Relaxed point defects in SrIn2O4 (Pnma)

Each is one defect in a periodic cell, named by the atoms that it adds and removes. Nearby atoms may have rearranged, and its site needn't be the most stable one. Unless it was free, the lattice is the bulk crystal's, which may come from another functional.

One O vacancy (In24O47Sr12, charge +2), relaxed in r2SCAN:
83
Lattice="0 -9.8275 0 -9.8495 0 0 0 0 -11.5317" pbc="T T T"
O -3.725 -9.009 -11.439
O -3.711 -5.69 -11.234
O -3.712 -2.501 -11.232
O -0.825 -9.008 -10.672
O -0.803 -5.737 -10.676
O -0.804 -2.453 -10.676
In -5.723 -9.009 -10.335
In -9.18 -7.369 -10.262
In -5.723 -5.714 -10.285
In -9.161 -4.095 -10.252
In -5.724 -2.475 -10.285
In -9.181 -0.819 -10.262
O -7.809 -9.008 -9.669
Sr -2.495 -7.367 -9.715
Sr -2.493 -4.095 -9.725
Sr -2.496 -0.822 -9.714
O -7.803 -5.742 -9.64
O -7.803 -2.446 -9.641
O -5.104 -7.377 -9.078
O -5.104 -0.813 -9.078
O -5.159 -4.095 -8.988
O -0.208 -7.369 -8.274
O -0.194 -4.095 -8.267
O -0.208 -0.82 -8.275
O -2.883 -9.009 -7.658
O -2.882 -5.739 -7.65
O -2.882 -2.45 -7.651
Sr -7.459 -7.354 -7.578
Sr -7.459 -0.835 -7.578
Sr -7.435 -4.094 -7.513
In -4.235 -7.368 -7.056
In -4.235 -0.821 -7.056
In -0.769 -9.009 -7.004
In -0.78 -5.727 -6.981
In -4.234 -4.095 -7.026
In -0.78 -2.462 -6.982
O -5.736 -9.009 -6.77
O -5.703 -5.763 -6.605
O -5.702 -2.426 -6.605
O -8.604 -9.008 -5.983
O -8.634 -5.74 -5.987
O -8.634 -2.448 -5.987
O -1.187 -7.374 -5.54
O -1.183 -4.095 -5.519
O -1.187 -0.815 -5.539
O -4.145 -4.095 -4.88
O -4.211 -7.47 -4.844
O -4.21 -0.72 -4.843
In -5.795 -9.009 -4.701
In -9.056 -7.366 -4.537
In -5.62 -5.735 -4.465
In -9.05 -4.095 -4.529
In -5.619 -2.455 -4.464
In -9.056 -0.822 -4.537
Sr -2.344 -9.008 -4.1
Sr -2.411 -5.736 -4.022
Sr -2.409 -2.454 -4.023
O -6.94 -7.417 -3.79
O -6.953 -4.095 -3.814
O -6.939 -0.773 -3.79
O -9.652 -9.008 -3.258
O -9.631 -5.739 -3.253
O -9.63 -2.448 -3.253
O -4.677 -5.762 -2.494
O -4.682 -2.427 -2.491
O -2.089 -7.39 -1.967
O -2.09 -0.798 -1.966
O -2.049 -4.094 -1.935
Sr -7.454 -9.009 -1.739
Sr -7.342 -5.729 -1.746
Sr -7.34 -2.461 -1.746
In -0.74 -9.008 -1.28
In -0.685 -5.717 -1.285
In -0.685 -2.47 -1.286
In -4.118 -4.095 -1.218
In -4.044 -7.237 -1.105
In -4.043 -0.955 -1.102
O -9.091 -7.373 -0.871
O -9.054 -4.094 -0.859
O -9.091 -0.814 -0.871
O -6.058 -7.401 -0.324
O -6.058 -0.787 -0.325
O -6.095 -4.096 -0.244

One Sr vacancy (In24O48Sr11, charge -2), relaxed in r2SCAN:
83
Lattice="0 -9.8275 0 -9.8495 0 0 0 0 -11.5317" pbc="T T T"
O -3.745 -9.01 -11.27
O -3.741 -5.726 -11.279
O -3.742 -2.465 -11.279
O -0.802 -9.01 -10.736
O -0.791 -5.714 -10.655
O -0.79 -2.478 -10.655
In -5.729 -9.01 -10.314
In -9.177 -7.387 -10.263
In -5.727 -5.734 -10.31
In -5.727 -2.458 -10.31
In -9.177 -0.805 -10.263
In -9.156 -4.097 -10.24
Sr -2.509 -7.377 -9.793
Sr -2.526 -4.096 -9.773
Sr -2.507 -0.815 -9.793
O -7.81 -9.01 -9.609
O -7.815 -5.737 -9.601
O -7.815 -2.455 -9.602
O -5.151 -7.373 -9.027
O -5.144 -4.095 -9.035
O -5.151 -0.818 -9.027
O -0.234 -7.395 -8.29
O -0.212 -4.097 -8.269
O -0.234 -0.798 -8.29
O -2.9 -9.01 -7.743
O -2.887 -5.73 -7.725
O -2.886 -2.461 -7.724
Sr -7.45 -7.38 -7.513
Sr -7.435 -4.096 -7.53
Sr -7.449 -0.813 -7.514
In -4.235 -7.376 -7.053
In -4.235 -0.815 -7.052
In -0.79 -5.735 -6.995
In -4.225 -4.096 -7.042
In -0.789 -2.457 -6.996
In -0.868 -9.01 -6.905
O -5.728 -5.712 -6.666
O -5.727 -2.479 -6.665
O -5.711 -9.01 -6.62
O -8.667 -9.011 -6.031
O -8.628 -5.72 -6.015
O -8.627 -2.472 -6.016
O -1.139 -7.318 -5.577
O -1.137 -0.875 -5.576
O -1.198 -4.097 -5.525
O -4.178 -7.309 -4.945
O -4.13 -4.096 -4.904
O -4.177 -0.883 -4.943
In -9.055 -7.388 -4.545
In -5.618 -5.729 -4.505
In -9.075 -4.096 -4.547
In -5.618 -2.463 -4.504
In -9.052 -0.804 -4.545
In -5.436 -9.01 -4.442
Sr -2.403 -5.928 -3.996
Sr -2.401 -2.264 -3.996
O -6.946 -7.364 -3.871
O -6.945 -0.828 -3.871
O -6.971 -4.097 -3.845
O -9.606 -5.738 -3.25
O -9.606 -2.453 -3.25
O -9.456 -9.01 -3.213
O -4.72 -5.738 -2.496
O -4.723 -2.454 -2.493
O -4.859 -9.01 -2.397
O -2.03 -4.096 -1.903
Sr -7.344 -9.009 -1.786
O -2.039 -7.312 -1.799
Sr -7.326 -5.746 -1.782
Sr -7.325 -2.448 -1.783
O -2.04 -0.88 -1.799
In -0.751 -9.01 -1.409
In -0.679 -5.724 -1.273
In -0.678 -2.466 -1.273
In -4.122 -7.382 -1.234
In -4.118 -4.097 -1.24
In -4.122 -0.809 -1.235
O -9.052 -7.354 -0.86
O -9.039 -4.096 -0.852
O -9.051 -0.836 -0.86
O -6.124 -7.358 -0.227
O -6.124 -4.097 -0.249
O -6.124 -0.834 -0.227

One Sr vacancy (In24O48Sr11, charge -1, atomic moments summing to 0.9 μB), relaxed in r2SCAN:
83
Lattice="0 -9.8275 0 -9.8495 0 0 0 0 -11.5317" pbc="T T T"
O -3.746 -9.011 -11.273
O -3.744 -5.726 -11.28
O -3.745 -2.465 -11.281
O -0.793 -9.013 -10.725
O -0.785 -5.713 -10.648
O -0.783 -2.476 -10.65
In -5.731 -9.009 -10.315
In -9.171 -7.384 -10.265
In -5.728 -5.734 -10.31
In -9.147 -4.096 -10.251
In -5.729 -2.459 -10.31
In -9.171 -0.809 -10.269
Sr -2.512 -7.375 -9.802
Sr -2.529 -4.095 -9.781
Sr -2.513 -0.817 -9.801
O -7.816 -9.014 -9.604
O -7.816 -5.736 -9.596
O -7.817 -2.453 -9.595
O -5.157 -7.373 -9.026
O -5.151 -4.094 -9.026
O -5.156 -0.818 -9.025
O -0.233 -7.385 -8.286
O -0.211 -4.095 -8.272
O -0.236 -0.805 -8.284
O -2.894 -9.008 -7.74
O -2.887 -5.729 -7.721
O -2.885 -2.461 -7.72
Sr -7.445 -7.384 -7.516
Sr -7.434 -4.098 -7.53
Sr -7.443 -0.809 -7.517
In -4.236 -7.377 -7.065
In -4.234 -0.813 -7.063
In -0.799 -5.727 -7.01
In -4.223 -4.096 -7.041
In -0.796 -2.47 -7.009
In -0.862 -9.005 -6.934
O -5.728 -5.716 -6.655
O -5.726 -2.475 -6.654
O -5.706 -9.01 -6.611
O -8.684 -9.01 -6.027
O -8.651 -5.73 -6.011
O -8.646 -2.464 -6.017
O -1.147 -7.316 -5.579
O -1.141 -0.876 -5.59
O -1.198 -4.096 -5.531
O -4.16 -7.311 -4.95
O -4.125 -4.095 -4.903
O -4.157 -0.882 -4.95
In -9.043 -7.39 -4.535
In -5.612 -5.724 -4.498
In -9.077 -4.095 -4.539
In -5.611 -2.466 -4.498
In -9.039 -0.802 -4.536
In -5.434 -9.013 -4.44
Sr -2.404 -5.909 -3.973
Sr -2.401 -2.28 -3.976
O -6.936 -7.367 -3.881
O -6.973 -4.098 -3.858
O -6.936 -0.829 -3.88
O -9.614 -5.742 -3.256
O -9.614 -2.448 -3.257
O -9.457 -9.01 -3.215
O -4.723 -5.738 -2.498
O -4.723 -2.454 -2.497
O -4.859 -9.01 -2.4
O -2.032 -4.096 -1.904
Sr -7.341 -9.01 -1.779
O -2.039 -7.312 -1.795
Sr -7.324 -5.746 -1.775
Sr -7.323 -2.45 -1.779
O -2.038 -0.88 -1.797
In -0.755 -9.008 -1.405
In -0.68 -5.723 -1.267
In -0.679 -2.468 -1.269
In -4.123 -7.382 -1.232
In -4.12 -4.098 -1.236
In -4.121 -0.808 -1.232
O -9.056 -7.357 -0.863
O -9.041 -4.096 -0.86
O -9.051 -0.835 -0.866
O -6.126 -7.36 -0.225
O -6.125 -4.098 -0.245
O -6.124 -0.835 -0.227

One In vacancy (In23O48Sr12, charge -3), relaxed in r2SCAN:
83
Lattice="0 -9.8275 0 -9.8495 0 0 0 0 -11.5317" pbc="T T T"
O -3.709 -5.723 -11.264
O -3.708 -2.465 -11.264
O -3.707 -9.009 -11.204
O -0.775 -9.009 -10.703
O -0.79 -5.734 -10.657
O -0.789 -2.456 -10.657
In -5.732 -9.009 -10.315
In -9.149 -7.383 -10.259
In -5.716 -5.735 -10.307
In -5.716 -2.454 -10.306
In -9.148 -0.806 -10.26
In -9.17 -4.096 -10.236
Sr -2.526 -4.094 -9.751
Sr -2.512 -7.375 -9.734
Sr -2.512 -0.815 -9.733
O -7.808 -9.008 -9.582
O -7.813 -5.732 -9.608
O -7.813 -2.458 -9.608
O -5.112 -7.347 -9.065
O -5.112 -0.843 -9.065
O -5.146 -4.095 -9.027
O -0.23 -7.375 -8.284
O -0.244 -4.096 -8.282
O -0.23 -0.816 -8.285
O -2.859 -9.009 -7.694
O -2.898 -5.722 -7.723
O -2.898 -2.468 -7.724
Sr -7.424 -7.395 -7.477
Sr -7.45 -4.096 -7.522
Sr -7.424 -0.797 -7.477
In -0.804 -9.01 -6.954
In -4.296 -7.403 -7.021
In -0.825 -5.739 -6.986
In -4.256 -4.094 -7.014
In -0.826 -2.451 -6.987
In -4.297 -0.787 -7.021
O -5.711 -9.008 -6.852
O -5.762 -5.709 -6.653
O -5.763 -2.481 -6.653
O -8.679 -9.01 -6.02
O -8.686 -5.715 -6.037
O -8.687 -2.476 -6.039
O -1.182 -7.366 -5.52
O -1.205 -4.096 -5.542
O -1.182 -0.826 -5.521
O -4.012 -7.147 -4.98
O -4.011 -1.042 -4.98
O -4.16 -4.095 -4.886
In -9.063 -7.354 -4.531
In -5.616 -5.811 -4.471
In -9.027 -4.095 -4.543
In -5.615 -2.379 -4.472
In -9.062 -0.838 -4.532
Sr -2.795 -9.009 -4.08
Sr -2.392 -5.714 -3.99
Sr -2.392 -2.475 -3.991
O -7.111 -7.132 -3.75
O -6.959 -4.095 -3.84
O -7.112 -1.059 -3.75
O -9.594 -9.01 -3.28
O -9.71 -5.693 -3.268
O -9.711 -2.498 -3.269
O -4.686 -5.733 -2.462
O -4.686 -2.456 -2.462
O -4.593 -9.008 -2.401
Sr -7.059 -9.009 -2.184
O -2.01 -7.365 -1.892
O -2.036 -4.095 -1.86
O -2.01 -0.825 -1.892
Sr -7.332 -5.736 -1.752
Sr -7.331 -2.454 -1.752
In -0.614 -9.009 -1.346
In -0.683 -5.739 -1.273
In -0.683 -2.451 -1.273
In -4.09 -7.376 -1.189
In -4.121 -4.095 -1.216
In -4.09 -0.812 -1.189
O -9.034 -7.354 -0.864
O -9.033 -0.836 -0.864
O -9.056 -4.095 -0.84
O -6.106 -7.367 -0.24
O -6.108 -4.096 -0.219
O -6.106 -0.822 -0.239

One In vacancy (In23O48Sr12, charge -2, atomic moments summing to 0.8 μB), loosely relaxed in r2SCAN:
83
Lattice="0 -9.8275 0 -9.8495 0 0 0 0 -11.5317" pbc="T T T"
O -3.723 -9.008 -11.199
O -3.725 -5.734 -11.248
O -3.725 -2.454 -11.248
O -0.775 -9.009 -10.703
O -0.786 -5.736 -10.659
O -0.785 -2.453 -10.659
In -5.754 -9.009 -10.342
In -9.149 -7.384 -10.269
In -5.721 -5.737 -10.294
In -5.721 -2.452 -10.293
In -9.148 -0.805 -10.269
In -9.165 -4.095 -10.241
Sr -2.498 -7.379 -9.759
Sr -2.515 -4.094 -9.769
Sr -2.499 -0.811 -9.758
O -7.81 -9.009 -9.568
O -7.812 -5.735 -9.599
O -7.812 -2.455 -9.6
O -5.153 -7.388 -9.008
O -5.149 -4.096 -9.018
O -5.151 -0.8 -9.007
O -0.23 -7.377 -8.285
O -0.232 -4.096 -8.282
O -0.229 -0.813 -8.285
O -2.88 -9.01 -7.685
O -2.879 -5.703 -7.741
O -2.878 -2.487 -7.741
Sr -7.474 -7.348 -7.499
Sr -7.449 -4.095 -7.516
Sr -7.474 -0.844 -7.499
In -0.799 -9.009 -6.958
In -4.209 -7.326 -7.033
In -0.813 -5.734 -6.986
In -4.253 -4.096 -7.017
In -0.812 -2.456 -6.988
In -4.208 -0.866 -7.029
O -5.67 -9.01 -6.857
O -5.75 -5.726 -6.655
O -5.75 -2.466 -6.654
O -8.647 -9.01 -6.03
O -8.683 -5.714 -6.033
O -8.683 -2.476 -6.034
O -1.19 -7.371 -5.529
O -1.208 -4.096 -5.544
O -1.188 -0.82 -5.53
O -4.035 -7.188 -4.983
O -4.036 -1.003 -4.98
O -4.163 -4.097 -4.894
In -9.067 -7.351 -4.529
In -5.623 -5.804 -4.467
In -9.034 -4.096 -4.536
In -5.621 -2.385 -4.467
In -9.065 -0.84 -4.53
Sr -2.754 -9.009 -4.051
Sr -2.4 -5.719 -3.985
Sr -2.399 -2.471 -3.987
O -7.108 -7.138 -3.763
O -6.962 -4.095 -3.847
O -7.107 -1.051 -3.763
O -9.598 -9.01 -3.288
O -9.719 -5.695 -3.271
O -9.719 -2.496 -3.272
O -4.682 -5.734 -2.466
O -4.682 -2.456 -2.465
O -4.601 -9.008 -2.406
Sr -7.071 -9.009 -2.184
O -2.014 -7.365 -1.889
O -2.045 -4.095 -1.854
O -2.014 -0.824 -1.89
Sr -7.331 -5.736 -1.751
Sr -7.33 -2.454 -1.753
In -0.614 -9.009 -1.347
In -0.682 -5.738 -1.274
In -0.682 -2.452 -1.275
In -4.097 -7.379 -1.193
In -4.129 -4.095 -1.209
In -4.097 -0.809 -1.193
O -9.032 -7.357 -0.869
O -9.032 -0.832 -0.87
O -9.054 -4.095 -0.842
O -6.108 -7.36 -0.224
O -6.108 -4.095 -0.205
O -6.109 -0.831 -0.224

One interstitial O atom (In24O49Sr12, charge -2), loosely relaxed in r2SCAN:
85
Lattice="0 -9.8275 0 -9.8495 0 0 0 0 -11.5317" pbc="T T T"
O -3.706 -2.458 -11.451
O -3.752 -8.995 -11.324
O -3.751 -5.749 -11.324
O -0.787 -8.993 -10.716
O -0.788 -5.753 -10.716
O -0.778 -2.459 -10.734
In -5.775 -8.995 -10.353
In -5.775 -5.749 -10.354
In -9.194 -7.373 -10.274
In -9.148 -4.082 -10.267
In -9.147 -0.835 -10.267
In -5.53 -2.459 -10.144
Sr -2.491 -4.123 -9.903
Sr -2.49 -0.793 -9.903
Sr -2.547 -7.372 -9.777
O -7.875 -8.983 -9.645
O -7.875 -5.762 -9.646
O -7.816 -2.458 -9.637
O -5.141 -7.372 -9.078
O -5.434 -4.247 -8.97
O -5.434 -0.671 -8.971
O -3.606 -2.458 -8.719
O -0.263 -7.372 -8.29
O -0.285 -4.07 -8.296
O -0.285 -0.846 -8.296
O -2.889 -9.017 -7.73
O -2.889 -5.727 -7.73
Sr -7.426 -7.373 -7.575
Sr -7.451 -4.107 -7.534
Sr -7.451 -0.81 -7.533
In -4.256 -7.372 -7.077
In -4.199 -4.001 -7.128
In -4.198 -0.915 -7.128
In -0.805 -9.013 -7
In -0.805 -5.731 -7
In -0.822 -2.458 -6.939
O -5.723 -8.986 -6.649
O -5.724 -5.759 -6.648
O -5.795 -2.458 -6.63
O -2.825 -2.458 -6.447
O -8.629 -8.981 -6.04
O -8.629 -5.763 -6.04
O -8.681 -2.458 -6.013
O -1.192 -7.372 -5.53
O -1.095 -4.217 -5.456
O -1.094 -0.699 -5.456
O -4.118 -7.373 -4.925
O -4.201 -4.171 -4.888
O -4.2 -0.747 -4.887
In -9.042 -7.372 -4.574
In -5.619 -9.006 -4.524
In -5.619 -5.739 -4.524
In -9.024 -4.11 -4.534
In -5.599 -2.459 -4.519
In -9.023 -0.807 -4.533
Sr -2.428 -2.459 -4.109
Sr -2.429 -9.013 -4.031
Sr -2.429 -5.731 -4.031
O -6.957 -7.373 -3.855
O -6.974 -4.097 -3.831
O -6.973 -0.82 -3.83
O -9.574 -8.984 -3.252
O -9.574 -5.76 -3.252
O -9.611 -2.458 -3.265
O -4.728 -2.459 -2.555
O -4.73 -8.988 -2.514
O -4.73 -5.757 -2.515
O -2.04 -7.372 -1.953
O -2.035 -4.123 -1.952
O -2.034 -0.793 -1.952
Sr -7.329 -9.012 -1.797
Sr -7.329 -5.733 -1.798
Sr -7.294 -2.459 -1.704
In -0.673 -9.004 -1.319
In -0.673 -5.74 -1.319
In -4.149 -4.098 -1.283
In -0.694 -2.458 -1.337
In -4.148 -0.82 -1.283
In -4.131 -7.372 -1.244
O -9.047 -7.372 -0.888
O -9.049 -4.104 -0.884
O -9.049 -0.813 -0.884
O -6.149 -7.373 -0.28
O -6.097 -4.095 -0.252
O -6.097 -0.823 -0.251

One interstitial O atom (In24O49Sr12, charge -1, atomic moments summing to 0.9 μB), loosely relaxed in r2SCAN:
85
Lattice="0 -9.8275 0 -9.8495 0 0 0 0 -11.5317" pbc="T T T"
O -3.761 -2.458 -11.361
O -3.762 -8.996 -11.328
O -3.762 -5.749 -11.328
O -0.795 -8.994 -10.709
O -0.795 -5.752 -10.709
O -0.797 -2.459 -10.731
In -5.761 -9.004 -10.34
In -9.181 -7.373 -10.272
In -5.761 -5.74 -10.34
In -9.175 -4.091 -10.271
In -5.71 -2.458 -10.294
In -9.176 -0.826 -10.271
Sr -2.51 -4.139 -9.907
Sr -2.512 -0.779 -9.905
Sr -2.54 -7.373 -9.782
O -7.853 -9.003 -9.634
O -7.853 -5.742 -9.634
O -7.839 -2.458 -9.64
O -5.149 -7.372 -9.064
O -5.301 -4.148 -9.032
O -5.298 -0.769 -9.032
O -3.274 -2.461 -8.457
O -0.252 -7.372 -8.293
O -0.268 -4.077 -8.293
O -0.268 -0.84 -8.293
O -2.893 -9.019 -7.721
O -2.893 -5.725 -7.722
Sr -7.437 -7.373 -7.561
Sr -7.444 -4.101 -7.55
Sr -7.444 -0.816 -7.55
In -4.248 -7.372 -7.075
In -4.231 -4.06 -7.094
In -4.231 -0.855 -7.093
In -0.802 -9.014 -7.001
In -0.803 -5.731 -7.001
In -0.789 -2.458 -6.961
O -5.722 -9.001 -6.661
O -5.723 -5.743 -6.661
O -5.758 -2.458 -6.643
O -2.839 -2.455 -6.474
O -8.631 -8.989 -6.041
O -8.631 -5.754 -6.041
O -8.657 -2.458 -6.023
O -1.196 -7.373 -5.54
O -1.109 -4.189 -5.473
O -1.108 -0.727 -5.471
O -4.133 -7.372 -4.931
O -4.193 -4.161 -4.884
O -4.194 -0.755 -4.883
In -9.051 -7.372 -4.573
In -5.625 -9.004 -4.516
In -5.625 -5.74 -4.516
In -9.029 -4.11 -4.546
In -5.603 -2.458 -4.515
In -9.028 -0.807 -4.546
Sr -2.418 -2.458 -4.084
Sr -2.425 -9.008 -4.028
Sr -2.424 -5.736 -4.03
O -6.965 -7.372 -3.865
O -6.973 -4.096 -3.845
O -6.972 -0.822 -3.844
O -9.592 -8.99 -3.259
O -9.593 -5.754 -3.26
O -9.615 -2.458 -3.273
O -4.737 -8.992 -2.516
O -4.737 -5.753 -2.517
O -4.717 -2.459 -2.541
O -2.045 -7.372 -1.952
O -2.049 -4.11 -1.942
O -2.048 -0.807 -1.942
Sr -7.34 -9.007 -1.791
Sr -7.339 -5.738 -1.791
Sr -7.332 -2.459 -1.773
In -0.683 -9.003 -1.317
In -0.683 -5.741 -1.317
In -4.155 -4.101 -1.275
In -0.693 -2.459 -1.333
In -4.155 -0.817 -1.276
In -4.14 -7.372 -1.249
O -9.055 -7.372 -0.881
O -9.061 -4.103 -0.884
O -9.062 -0.814 -0.884
O -6.15 -7.373 -0.263
O -6.132 -4.096 -0.273
O -6.132 -0.822 -0.273

One interstitial Sr atom (In24O48Sr13, charge +2), loosely relaxed in r2SCAN:
85
Lattice="0 -9.8275 0 -9.8495 0 0 0 0 -11.5317" pbc="T T T"
O -3.7 -9.004 -11.316
O -3.734 -5.733 -11.283
O -3.7 -2.464 -11.315
O -0.855 -8.994 -10.727
O -0.815 -5.735 -10.71
O -0.855 -2.475 -10.728
In -9.336 -0.821 -10.462
In -5.679 -8.977 -10.41
In -5.679 -2.491 -10.409
In -9.188 -7.345 -10.307
In -5.742 -5.734 -10.331
In -9.188 -4.125 -10.308
O -7.849 -9.005 -9.877
O -7.85 -2.464 -9.874
Sr -2.521 -7.364 -9.798
Sr -2.52 -4.104 -9.798
Sr -2.567 -0.821 -9.789
O -7.821 -5.734 -9.635
O -5.175 -0.82 -9.058
O -5.194 -7.388 -9.047
O -5.193 -4.081 -9.048
O -0.219 -0.821 -8.367
O -0.187 -7.388 -8.313
O -0.188 -4.083 -8.315
Sr -7.526 -0.819 -8.308
O -2.901 -9.014 -7.724
O -2.881 -5.736 -7.747
O -2.899 -2.456 -7.724
Sr -7.446 -7.353 -7.576
Sr -7.446 -4.114 -7.578
In -0.812 -9.01 -7.054
In -4.23 -7.351 -7.101
In -4.228 -4.12 -7.102
In -0.811 -2.461 -7.054
In -4.193 -0.822 -7.071
In -0.79 -5.734 -7.049
O -5.717 -5.734 -6.658
O -5.693 -8.947 -6.599
O -5.69 -2.526 -6.599
O -8.633 -5.734 -6.062
O -8.724 -9.071 -6.007
O -8.725 -2.401 -6.008
Sr -7.023 -0.826 -5.72
O -1.178 -7.373 -5.591
O -1.179 -4.098 -5.591
O -1.333 -0.821 -5.59
O -4.066 -7.317 -4.95
O -4.065 -4.154 -4.95
O -4.267 -0.821 -4.902
In -9.052 -7.355 -4.597
In -9.052 -4.116 -4.598
In -5.607 -5.735 -4.526
In -9.426 -0.82 -4.365
In -5.436 -8.827 -4.331
In -5.434 -2.644 -4.332
Sr -2.403 -8.968 -4.038
Sr -2.358 -5.735 -4.042
Sr -2.4 -2.502 -4.039
O -6.958 -7.379 -3.879
O -6.957 -4.091 -3.879
O -6.981 -0.818 -3.521
O -9.727 -8.924 -3.287
O -9.605 -5.735 -3.313
O -9.725 -2.544 -3.288
O -4.724 -5.734 -2.552
O -4.589 -8.979 -2.471
O -4.59 -2.489 -2.472
O -2.054 -7.336 -1.971
O -2.053 -4.132 -1.971
O -2.033 -0.82 -2.016
Sr -7.332 -5.735 -1.799
Sr -7.377 -8.995 -1.706
Sr -7.377 -2.473 -1.708
In -0.765 -8.965 -1.32
In -0.681 -5.734 -1.334
In -0.763 -2.502 -1.321
In -4.101 -7.326 -1.228
In -4.101 -4.142 -1.228
In -4.084 -0.82 -1.238
O -9.144 -0.82 -1.01
O -9.088 -7.362 -0.905
O -9.087 -4.106 -0.905
O -6.096 -7.347 -0.289
O -6.097 -4.121 -0.29
O -6.076 -0.82 -0.282

One interstitial In atom (In25O48Sr12, charge +3), loosely relaxed in r2SCAN:
85
Lattice="0 -9.8275 0 -9.8495 0 0 0 0 -11.5317" pbc="T T T"
In -7.612 -2.474 -11.421
O -3.788 -9.035 -11.323
O -3.788 -5.71 -11.322
O -3.597 -2.459 -11.317
O -0.821 -8.994 -10.728
O -0.828 -5.759 -10.727
O -0.718 -2.461 -10.619
In -5.741 -8.987 -10.304
In -9.154 -7.375 -10.261
In -5.743 -5.755 -10.307
In -9.331 -4.245 -10.07
In -9.318 -0.681 -10.072
In -5.282 -2.452 -10.036
Sr -2.563 -7.374 -9.786
Sr -2.515 -4.147 -9.76
Sr -2.509 -0.771 -9.759
O -7.824 -9.024 -9.61
O -7.827 -5.719 -9.611
O -7.818 -2.454 -9.406
O -5.163 -7.37 -9.04
O -5.076 -4.19 -9
O -5.069 -0.718 -8.995
O -0.232 -7.371 -8.312
O -0.309 -4.124 -8.202
O -0.309 -0.793 -8.206
O -2.902 -2.458 -7.763
O -2.872 -8.972 -7.704
O -2.874 -5.77 -7.706
Sr -7.445 -7.371 -7.518
Sr -7.403 -4.112 -7.439
Sr -7.399 -0.803 -7.434
In -4.244 -7.372 -7.059
In -0.823 -8.961 -6.967
In -0.825 -5.783 -6.965
In -4.16 -4.141 -7.035
In -0.852 -2.458 -6.975
In -4.157 -0.774 -7.033
O -5.633 -2.458 -6.739
O -5.69 -8.999 -6.634
O -5.691 -5.742 -6.635
O -8.685 -8.981 -6.015
O -8.684 -5.763 -6.013
O -8.705 -2.458 -6.029
O -1.185 -7.372 -5.469
O -1.238 -4.108 -5.525
O -1.24 -0.808 -5.526
O -4.121 -7.373 -4.896
O -4.079 -4.112 -4.911
O -4.079 -0.805 -4.91
In -9.11 -4.126 -4.623
In -5.45 -2.459 -4.649
In -9.113 -0.789 -4.625
In -5.599 -8.985 -4.506
In -9.034 -7.374 -4.517
In -5.598 -5.759 -4.506
O -6.94 -4.1 -4.084
O -6.941 -0.817 -4.097
Sr -2.417 -9.003 -4.006
Sr -2.417 -5.74 -4.003
Sr -2.359 -2.458 -3.982
O -6.96 -7.373 -3.817
O -9.645 -2.457 -3.278
O -9.558 -9.05 -3.206
O -9.559 -5.697 -3.21
O -4.771 -9.041 -2.488
O -4.764 -5.706 -2.492
O -4.724 -2.458 -2.544
Sr -7.326 -2.448 -2.529
O -2.061 -7.371 -1.937
O -1.999 -4.098 -1.889
O -1.999 -0.817 -1.889
Sr -7.32 -9.004 -1.773
Sr -7.316 -5.739 -1.778
In -0.705 -8.976 -1.313
In -0.7 -5.763 -1.313
In -4.118 -4.084 -1.251
In -0.709 -2.457 -1.252
In -4.158 -7.372 -1.245
In -4.118 -0.835 -1.249
O -9.058 -7.372 -0.867
O -8.908 -3.965 -0.748
O -8.894 -0.971 -0.747
O -6.158 -7.374 -0.245
O -6.118 -3.959 -0.167
O -6.114 -0.975 -0.154

One interstitial In atom (In25O48Sr12, charge +1), loosely relaxed in r2SCAN:
85
Lattice="0 -9.8275 0 -9.8495 0 0 0 0 -11.5317" pbc="T T T"
O -3.721 -9.024 -11.33
O -3.678 -5.729 -11.335
O -3.912 -2.451 -11.347
O -1.264 -2.499 -10.862
In -8.523 -0.494 -10.757
O -0.705 -8.988 -10.729
O -0.592 -5.649 -10.67
In -8.456 -4.424 -10.64
In -5.634 -8.959 -10.279
In -5.605 -5.795 -10.262
In -9.168 -7.374 -10.207
In -5.686 -2.501 -10.209
Sr -2.448 -7.369 -9.766
Sr -2.508 -4.174 -9.767
Sr -2.557 -0.755 -9.802
O -7.669 -8.829 -9.532
O -7.661 -5.922 -9.488
In -9.675 -2.308 -9.392
O -7.562 -2.929 -9.335
O -4.944 -7.385 -9.036
O -4.977 -4.163 -9.045
O -5.133 -0.808 -9.03
O -0.26 -7.363 -8.255
O -0.308 -3.939 -8.19
O -0.409 -0.884 -8.043
O -2.892 -9.016 -7.673
O -2.853 -5.739 -7.662
O -2.925 -2.454 -7.648
Sr -7.435 -7.391 -7.451
Sr -7.474 -0.822 -7.491
Sr -7.433 -4.164 -7.329
In -4.191 -7.379 -7.028
In -0.821 -5.714 -6.973
In -4.223 -4.106 -7.045
In -4.251 -0.823 -7.047
In -0.859 -8.979 -6.918
In -0.982 -2.446 -6.675
O -5.721 -9.018 -6.649
O -5.687 -5.767 -6.633
O -5.738 -2.462 -6.642
O -8.702 -9.02 -6.006
O -8.722 -5.737 -5.986
O -8.722 -2.451 -5.949
O -1.244 -7.35 -5.513
O -1.256 -4.136 -5.428
O -1.272 -0.78 -5.37
O -4.148 -7.379 -4.887
O -4.156 -4.089 -4.899
O -4.168 -0.828 -4.896
In -9.095 -7.358 -4.56
In -5.62 -9.017 -4.524
In -5.598 -5.733 -4.506
In -9.092 -4.098 -4.488
In -5.642 -2.455 -4.52
In -9.089 -0.794 -4.489
Sr -2.452 -8.993 -3.976
Sr -2.432 -5.74 -3.981
O -6.972 -7.363 -3.916
O -6.98 -4.103 -3.889
Sr -2.501 -2.454 -3.9
O -6.984 -0.808 -3.869
O -9.677 -8.936 -3.293
O -9.699 -2.461 -3.276
O -9.636 -5.748 -3.244
O -4.763 -9.014 -2.505
O -4.753 -5.717 -2.499
O -4.801 -2.465 -2.486
Sr -7.307 -8.925 -1.903
O -2.059 -7.336 -1.918
Sr -7.306 -5.771 -1.881
O -2.073 -4.104 -1.946
Sr -7.323 -2.442 -1.862
O -2.102 -0.783 -1.946
In -0.718 -8.954 -1.328
In -0.698 -5.713 -1.281
In -0.721 -2.419 -1.322
In -4.13 -7.369 -1.244
In -4.144 -4.102 -1.227
In -4.177 -0.814 -1.24
O -9.063 -0.743 -1.211
O -9.041 -4.052 -1.031
O -9.001 -7.343 -0.854
O -6.074 -7.364 -0.244
O -6.323 -4.184 -0.138
O -6.347 -0.767 -0.137
